Relaxed point defects in In4PbTe3 (I4/mcm)

Each is one defect in a periodic cell, named by the atoms that it adds and removes. Nearby atoms may have rearranged, and its site needn't be the most stable one. Unless it was free, the lattice is the bulk crystal's, which may come from another functional.

One interstitial H atom (HIn8Pb2Te6), relaxed in r2SCAN+rVV10 with the lattice free:
17
Lattice="-8.9438 -0.0512 0.0103 4.4387 -4.4539 6.3942 17.8723 0.0871 12.7678" pbc="T T T"
In -3.193 -1.198 2.364
In 2.337 -2.119 3.336
H 3.638 -0.818 3.42
In -1.26 -3.087 4.517
Te 1.767 -2.69 6.273
Pb 4.589 -4.217 6.493
Te 6.309 -1.167 6.45
In 7.748 -3.159 8.748
In 2.829 -1.627 8.922
Te 4.797 -4.096 9.657
In 5.86 -1.226 10.901
In 10.216 -3.133 11.033
Te 7.728 -2.601 12.844
Te 12.212 -1.137 12.793
Pb 13.622 -4.27 12.877
In 9.396 -3.953 14.959
Te 13.743 -4.062 16.041
